Relaxed crystal structures

Mn2Hf3Ta2O13 (Cm), relaxed in PBE:
{"group": "Cm", "cell": {"a": 11.069, "b": 3.916, "c": 12.943, "beta": 97.13}, "sites": [["Hf", "2a", 0.995, 0, 0.996], ["Hf", "2a", 0.8343, 0, 0.446], ["Hf", "2a", 0.1266, 0, 0.5324], ["Mn", "2a", 0.6793, 0, 0.1466], ["Mn", "2a", 0.2866, 0, 0.828], ["Ta", "2a", 0.9619, 0, 0.2369], ["Ta", "2a", 0.0018, 0, 0.7459], ["O", "2a", 0.5387, 0, 0.011], ["O", "2a", 0.8618, 0, 0.0981], ["O", "2a", 0.1127, 0, 0.8749], ["O", "2a", 0.1045, 0, 0.1505], ["O", "2a", 0.8693, 0, 0.8554], ["O", "2a", 0.4895, 0, 0.2445], ["O", "2a", 0.4599, 0, 0.7456], ["O", "2a", 0.7982, 0, 0.2868], ["O", "2a", 0.1622, 0, 0.6935], ["O", "2a", 0.0083, 0, 0.3965], ["O", "2a", 0.9528, 0, 0.589], ["O", "2a", 0.2901, 0, 0.4599], ["O", "2a", 0.6722, 0, 0.5232]]}

Mn2Hf3Ta2O13 (P1), relaxed in PBE:
{"group": "P1", "cell": {"a": 6.109, "b": 6.186, "c": 6.348, "alpha": 101.11, "beta": 99.17, "gamma": 100.1}, "sites": [["Ta", "1a", 0.983, 0.983, 0.983], ["Ta", "1a", 0.1601, 0.6286, 0.2926], ["Hf", "1a", 0.2971, 0.1622, 0.6227], ["Hf", "1a", 0.6187, 0.2881, 0.1431], ["Hf", "1a", 0.8637, 0.4503, 0.6661], ["Mn", "1a", 0.4413, 0.7098, 0.8533], ["Mn", "1a", 0.6941, 0.8807, 0.4326], ["O", "1a", 0.5799, 0.2241, 0.446], ["O", "1a", 0.4188, 0.5383, 0.2086], ["O", "1a", 0.1832, 0.4478, 0.5553], ["O", "1a", 0.9681, 0.2983, 0.1212], ["O", "1a", 0.1177, 0.9574, 0.2947], ["O", "1a", 0.3038, 0.0838, 0.9459], ["O", "1a", 0.7688, 0.7636, 0.7379], ["O", "1a", 0.3696, 0.841, 0.5647], ["O", "1a", 0.5896, 0.384, 0.842], ["O", "1a", 0.846, 0.5852, 0.3726], ["O", "1a", 0.6828, 0.9482, 0.1017], ["O", "1a", 0.0823, 0.6627, 0.9673], ["O", "1a", 0.9618, 0.1369, 0.7007]]}
